Relaxed structures from a DFT study of BH2OH adsorbed on Mo(111)

They can include metastable forms and reference structures, such as a clean host or a free molecule. Learned potentials proposed many of the starting structures, and made any amorphous part.

A slab (BH3Mo84O), relaxed in rev-vdW-DF2 with the first 42 atoms held:
89
Lattice="11.7814 0 0 -5.8907 10.203 0 0 0 25" pbc="T T F"
Mo 9.257 0.486 6
Mo 1.683 1.943 6
Mo 5.891 3.401 6
Mo -1.683 4.859 6
Mo 2.525 6.316 6
Mo 6.732 7.774 6
Mo -0.841 9.231 6
Mo 6.732 0.972 6.909
Mo -0.841 2.429 6.909
Mo 3.366 3.887 6.909
Mo 7.574 5.344 6.909
Mo 0 6.802 6.909
Mo 4.208 8.26 6.909
Mo -3.366 9.717 6.909
Mo 0 0 7.818
Mo 4.208 1.458 7.818
Mo 8.415 2.915 7.818
Mo 0.842 4.373 7.818
Mo 5.049 5.83 7.818
Mo -2.525 7.288 7.818
Mo 1.683 8.745 7.818
Mo 9.257 0.486 8.727
Mo 1.683 1.943 8.727
Mo 5.891 3.401 8.727
Mo -1.683 4.859 8.727
Mo 2.525 6.316 8.727
Mo 6.732 7.774 8.727
Mo -0.841 9.231 8.727
Mo 6.732 0.972 9.636
Mo -0.841 2.429 9.636
Mo 3.366 3.887 9.636
Mo 7.574 5.344 9.636
Mo 0 6.802 9.636
Mo 4.208 8.26 9.636
Mo -3.366 9.717 9.636
Mo 0 0 10.545
Mo 4.208 1.458 10.545
Mo 8.415 2.915 10.545
Mo 0.842 4.373 10.545
Mo 5.049 5.83 10.545
Mo -2.525 7.288 10.545
Mo 1.683 8.745 10.545
Mo 9.255 0.488 11.449
Mo 1.684 1.944 11.464
Mo 5.889 3.402 11.466
Mo -1.681 4.86 11.466
Mo 2.526 6.318 11.467
Mo 6.732 7.775 11.468
Mo -0.844 9.232 11.469
Mo 6.732 0.965 12.397
Mo -0.844 2.422 12.395
Mo 3.364 3.884 12.404
Mo 7.569 5.342 12.403
Mo -0.003 6.795 12.407
Mo 4.204 8.259 12.406
Mo -3.364 9.714 12.404
Mo 11.771 0.001 13.27
Mo 4.204 1.456 13.289
Mo 8.41 2.916 13.266
Mo 0.834 4.373 13.29
Mo 5.048 5.834 13.293
Mo -2.533 7.286 13.297
Mo 1.682 8.75 13.268
Mo 9.253 0.481 14.257
Mo 1.681 1.921 14.29
Mo 5.901 3.412 14.289
Mo -1.72 4.845 14.291
Mo 2.5 6.323 14.294
Mo 6.731 7.803 14.296
Mo -0.828 9.207 14.298
Mo 6.691 0.982 15.014
Mo -0.827 2.458 15.012
Mo 3.358 3.884 15.016
Mo 7.564 5.343 15.031
Mo -0.013 6.788 15.027
Mo 4.215 8.215 15.034
Mo -3.363 9.715 15.028
Mo 4.201 1.452 15.743
Mo 0.834 4.361 15.745
Mo 5.04 5.821 15.749
Mo -2.531 7.284 15.748
Mo 11.712 0.022 15.775
Mo 8.408 2.883 15.776
Mo 1.714 8.79 15.774
B 9.313 0.268 16.655
H 2.711 9.522 17.229
H 4.568 10.155 17.228
O 8.88 1.517 17.426
H 9.578 1.821 18.039

A slab (BH3Mo84O), relaxed in rev-vdW-DF2 with the first 42 atoms held:
89
Lattice="11.7814 0 0 -5.8907 10.203 0 0 0 25" pbc="T T F"
Mo 9.257 0.486 6
Mo 1.683 1.943 6
Mo 5.891 3.401 6
Mo -1.683 4.859 6
Mo 2.525 6.316 6
Mo 6.732 7.774 6
Mo -0.841 9.231 6
Mo 6.732 0.972 6.909
Mo -0.841 2.429 6.909
Mo 3.366 3.887 6.909
Mo 7.574 5.344 6.909
Mo 0 6.802 6.909
Mo 4.208 8.26 6.909
Mo -3.366 9.717 6.909
Mo 0 0 7.818
Mo 4.208 1.458 7.818
Mo 8.415 2.915 7.818
Mo 0.842 4.373 7.818
Mo 5.049 5.83 7.818
Mo -2.525 7.288 7.818
Mo 1.683 8.745 7.818
Mo 9.257 0.486 8.727
Mo 1.683 1.943 8.727
Mo 5.891 3.401 8.727
Mo -1.683 4.859 8.727
Mo 2.525 6.316 8.727
Mo 6.732 7.774 8.727
Mo -0.841 9.231 8.727
Mo 6.732 0.972 9.636
Mo -0.841 2.429 9.636
Mo 3.366 3.887 9.636
Mo 7.574 5.344 9.636
Mo 0 6.802 9.636
Mo 4.208 8.26 9.636
Mo -3.366 9.717 9.636
Mo 0 0 10.545
Mo 4.208 1.458 10.545
Mo 8.415 2.915 10.545
Mo 0.842 4.373 10.545
Mo 5.049 5.83 10.545
Mo -2.525 7.288 10.545
Mo 1.683 8.745 10.545
Mo 9.256 0.49 11.466
Mo 1.682 1.945 11.476
Mo 5.887 3.398 11.465
Mo -1.684 4.857 11.461
Mo 2.528 6.318 11.464
Mo 6.733 7.774 11.468
Mo -0.841 9.231 11.469
Mo -3.37 9.711 12.341
Mo 6.724 0.973 12.397
Mo -0.842 2.419 12.391
Mo 3.366 3.878 12.395
Mo 7.569 5.342 12.394
Mo -0.002 6.802 12.396
Mo 4.207 8.264 12.405
Mo 0.022 0.001 13.292
Mo 4.182 1.439 13.298
Mo 8.41 2.913 13.286
Mo 0.837 4.375 13.292
Mo 5.033 5.832 13.293
Mo -2.53 7.282 13.289
Mo 1.687 8.748 13.295
Mo 9.271 0.478 14.282
Mo 1.673 1.939 14.269
Mo 5.872 3.39 14.278
Mo -1.696 4.866 14.276
Mo 2.514 6.319 14.286
Mo 6.702 7.782 14.267
Mo -0.844 9.248 14.265
Mo 6.723 0.981 15.026
Mo -0.852 2.432 15.02
Mo 3.358 3.885 15.036
Mo 7.556 5.352 15.014
Mo -0.007 6.819 15.02
Mo 4.213 8.281 15.041
Mo -3.345 9.642 15.052
Mo 8.398 2.916 15.738
Mo 0.81 4.396 15.735
Mo 5.04 5.816 15.744
Mo 1.685 8.747 15.744
Mo 11.697 0.076 15.834
Mo 4.236 1.583 15.843
Mo -2.52 7.221 15.763
B 2.305 0.618 16.913
H -3.226 9.5 16.92
H 3.225 1.317 17.478
O 1.077 0.68 17.68
H 0.863 1.58 17.994

A slab (BH3Mo84O), relaxed in rev-vdW-DF2 with the first 42 atoms held:
89
Lattice="11.7814 0 0 -5.8907 10.203 0 0 0 25" pbc="T T F"
Mo 9.257 0.486 6
Mo 1.683 1.943 6
Mo 5.891 3.401 6
Mo -1.683 4.859 6
Mo 2.525 6.316 6
Mo 6.732 7.774 6
Mo -0.841 9.231 6
Mo 6.732 0.972 6.909
Mo -0.841 2.429 6.909
Mo 3.366 3.887 6.909
Mo 7.574 5.344 6.909
Mo 0 6.802 6.909
Mo 4.208 8.26 6.909
Mo -3.366 9.717 6.909
Mo 0 0 7.818
Mo 4.208 1.458 7.818
Mo 8.415 2.915 7.818
Mo 0.842 4.373 7.818
Mo 5.049 5.83 7.818
Mo -2.525 7.288 7.818
Mo 1.683 8.745 7.818
Mo 9.257 0.486 8.727
Mo 1.683 1.943 8.727
Mo 5.891 3.401 8.727
Mo -1.683 4.859 8.727
Mo 2.525 6.316 8.727
Mo 6.732 7.774 8.727
Mo -0.841 9.231 8.727
Mo 6.732 0.972 9.636
Mo -0.841 2.429 9.636
Mo 3.366 3.887 9.636
Mo 7.574 5.344 9.636
Mo 0 6.802 9.636
Mo 4.208 8.26 9.636
Mo -3.366 9.717 9.636
Mo 0 0 10.545
Mo 4.208 1.458 10.545
Mo 8.415 2.915 10.545
Mo 0.842 4.373 10.545
Mo 5.049 5.83 10.545
Mo -2.525 7.288 10.545
Mo 1.683 8.745 10.545
Mo 9.258 0.487 11.474
Mo 1.68 1.944 11.462
Mo 5.891 3.4 11.471
Mo -1.68 4.857 11.468
Mo 2.524 6.321 11.466
Mo 6.733 7.769 11.464
Mo -0.842 9.232 11.47
Mo 6.728 0.967 12.34
Mo -0.848 2.428 12.394
Mo 3.367 3.882 12.396
Mo 7.578 5.332 12.399
Mo 0.007 6.801 12.4
Mo 4.204 8.256 12.389
Mo -3.363 9.711 12.395
Mo 4.197 1.457 13.294
Mo 8.4 2.89 13.3
Mo 0.837 4.373 13.29
Mo 5.048 5.834 13.293
Mo -2.525 7.275 13.295
Mo 1.675 8.772 13.288
Mo 5.889 10.2 13.291
Mo 9.25 0.478 14.265
Mo 1.684 1.943 14.277
Mo 5.901 3.406 14.261
Mo -1.699 4.843 14.285
Mo 2.508 6.333 14.278
Mo 6.737 7.764 14.278
Mo -0.836 9.209 14.269
Mo -0.84 2.424 15.032
Mo 3.372 3.888 15.018
Mo 7.577 5.331 15.038
Mo 0.02 6.81 15.032
Mo 4.203 8.259 15.022
Mo -3.357 9.705 15.018
Mo 6.652 0.986 15.051
Mo 0.834 4.371 15.741
Mo 5.03 5.836 15.741
Mo -2.531 7.267 15.745
Mo -5.864 10.191 15.735
Mo 4.139 1.464 15.768
Mo 8.528 2.964 15.843
Mo 1.762 8.678 15.832
B 7.835 0.925 16.919
H 6.467 1.084 16.911
H 8.381 1.939 17.49
O 2.179 9.919 17.682
H 3.09 9.842 18.026

A slab (BH3Mo84O), relaxed in rev-vdW-DF2 with the first 42 atoms held:
89
Lattice="11.7814 0 0 -5.8907 10.203 0 0 0 25" pbc="T T F"
Mo 9.257 0.486 6
Mo 1.683 1.943 6
Mo 5.891 3.401 6
Mo -1.683 4.859 6
Mo 2.525 6.316 6
Mo 6.732 7.774 6
Mo -0.841 9.231 6
Mo 6.732 0.972 6.909
Mo -0.841 2.429 6.909
Mo 3.366 3.887 6.909
Mo 7.574 5.344 6.909
Mo 0 6.802 6.909
Mo 4.208 8.26 6.909
Mo -3.366 9.717 6.909
Mo 0 0 7.818
Mo 4.208 1.458 7.818
Mo 8.415 2.915 7.818
Mo 0.842 4.373 7.818
Mo 5.049 5.83 7.818
Mo -2.525 7.288 7.818
Mo 1.683 8.745 7.818
Mo 9.257 0.486 8.727
Mo 1.683 1.943 8.727
Mo 5.891 3.401 8.727
Mo -1.683 4.859 8.727
Mo 2.525 6.316 8.727
Mo 6.732 7.774 8.727
Mo -0.841 9.231 8.727
Mo 6.732 0.972 9.636
Mo -0.841 2.429 9.636
Mo 3.366 3.887 9.636
Mo 7.574 5.344 9.636
Mo 0 6.802 9.636
Mo 4.208 8.26 9.636
Mo -3.366 9.717 9.636
Mo 0 0 10.545
Mo 4.208 1.458 10.545
Mo 8.415 2.915 10.545
Mo 0.842 4.373 10.545
Mo 5.049 5.83 10.545
Mo -2.525 7.288 10.545
Mo 1.683 8.745 10.545
Mo 9.266 0.485 11.457
Mo 1.679 1.944 11.47
Mo 5.887 3.409 11.458
Mo -1.679 4.86 11.472
Mo 2.525 6.31 11.469
Mo 6.732 7.775 11.475
Mo -0.849 9.224 11.458
Mo 6.733 0.964 12.288
Mo -0.846 2.429 12.41
Mo 3.359 3.875 12.405
Mo 7.576 5.337 12.404
Mo 0.004 6.795 12.407
Mo 4.202 8.252 12.403
Mo -3.367 9.718 12.41
Mo 4.209 1.452 13.277
Mo 8.405 2.905 13.278
Mo 0.837 4.37 13.309
Mo 5.039 5.836 13.302
Mo -2.533 7.281 13.303
Mo 1.678 8.747 13.259
Mo -5.89 10.2 13.306
Mo 9.257 0.476 14.236
Mo 5.873 3.414 14.215
Mo -0.849 9.214 14.233
Mo 1.694 1.933 14.301
Mo -1.707 4.835 14.3
Mo 2.505 6.339 14.299
Mo 6.727 7.77 14.306
Mo 6.721 0.971 14.882
Mo -0.885 2.426 15.044
Mo 3.378 3.851 15.037
Mo 7.568 5.295 15.039
Mo 0.011 6.829 15.036
Mo 4.153 8.272 15.044
Mo -3.332 9.742 15.049
Mo 0.831 4.364 15.744
Mo 5.034 5.825 15.74
Mo -2.536 7.277 15.742
Mo 5.89 10.2 15.743
Mo 4.302 1.447 15.828
Mo 8.324 2.849 15.817
Mo 1.661 8.802 15.837
B 6.623 1.192 17.12
H 5.457 1.491 17.566
H 7.373 2.124 17.568
O 1.177 10.036 17.619
H 1.756 10.053 18.402

A slab (BH3Mo84O), relaxed in rev-vdW-DF2 with the first 42 atoms held:
89
Lattice="11.7814 0 0 -5.8907 10.203 0 0 0 25" pbc="T T F"
Mo 9.257 0.486 6
Mo 1.683 1.943 6
Mo 5.891 3.401 6
Mo -1.683 4.859 6
Mo 2.525 6.316 6
Mo 6.732 7.774 6
Mo -0.841 9.231 6
Mo 6.732 0.972 6.909
Mo -0.841 2.429 6.909
Mo 3.366 3.887 6.909
Mo 7.574 5.344 6.909
Mo 0 6.802 6.909
Mo 4.208 8.26 6.909
Mo -3.366 9.717 6.909
Mo 0 0 7.818
Mo 4.208 1.458 7.818
Mo 8.415 2.915 7.818
Mo 0.842 4.373 7.818
Mo 5.049 5.83 7.818
Mo -2.525 7.288 7.818
Mo 1.683 8.745 7.818
Mo 9.257 0.486 8.727
Mo 1.683 1.943 8.727
Mo 5.891 3.401 8.727
Mo -1.683 4.859 8.727
Mo 2.525 6.316 8.727
Mo 6.732 7.774 8.727
Mo -0.841 9.231 8.727
Mo 6.732 0.972 9.636
Mo -0.841 2.429 9.636
Mo 3.366 3.887 9.636
Mo 7.574 5.344 9.636
Mo 0 6.802 9.636
Mo 4.208 8.26 9.636
Mo -3.366 9.717 9.636
Mo 0 0 10.545
Mo 4.208 1.458 10.545
Mo 8.415 2.915 10.545
Mo 0.842 4.373 10.545
Mo 5.049 5.83 10.545
Mo -2.525 7.288 10.545
Mo 1.683 8.745 10.545
Mo 9.26 0.484 11.464
Mo 1.684 1.943 11.47
Mo 5.894 3.403 11.463
Mo -1.686 4.859 11.467
Mo 2.519 6.316 11.462
Mo 6.732 7.772 11.476
Mo -0.843 9.231 11.468
Mo -3.368 9.714 12.343
Mo 6.729 0.966 12.395
Mo -0.844 2.416 12.401
Mo 3.36 3.881 12.394
Mo 7.577 5.344 12.395
Mo -0.01 6.795 12.398
Mo 4.207 8.258 12.392
Mo 4.205 1.46 13.291
Mo 8.414 2.914 13.29
Mo 0.823 4.372 13.295
Mo 5.041 5.825 13.291
Mo -2.544 7.307 13.299
Mo 1.681 8.739 13.291
Mo -5.87 10.189 13.289
Mo 9.272 0.484 14.28
Mo 1.653 1.939 14.268
Mo 5.878 3.393 14.277
Mo -1.701 4.872 14.286
Mo 2.503 6.311 14.277
Mo 6.721 7.777 14.273
Mo -0.848 9.209 14.26
Mo 6.724 0.956 15.014
Mo -0.853 2.401 15.033
Mo 3.342 3.874 15.016
Mo 7.56 5.335 15.034
Mo -0.017 6.796 15.037
Mo 4.2 8.249 15.021
Mo -3.318 9.765 15.052
Mo 8.406 2.908 15.742
Mo 0.817 4.376 15.745
Mo 5.012 5.798 15.735
Mo 1.687 8.748 15.743
Mo 4.242 1.502 15.764
Mo -2.546 7.152 15.845
Mo 5.783 10.16 15.828
B -3.985 8.749 16.914
H -3.182 9.851 16.925
H -3.377 7.771 17.488
O -5.162 9.133 17.667
H 6.081 8.367 17.951
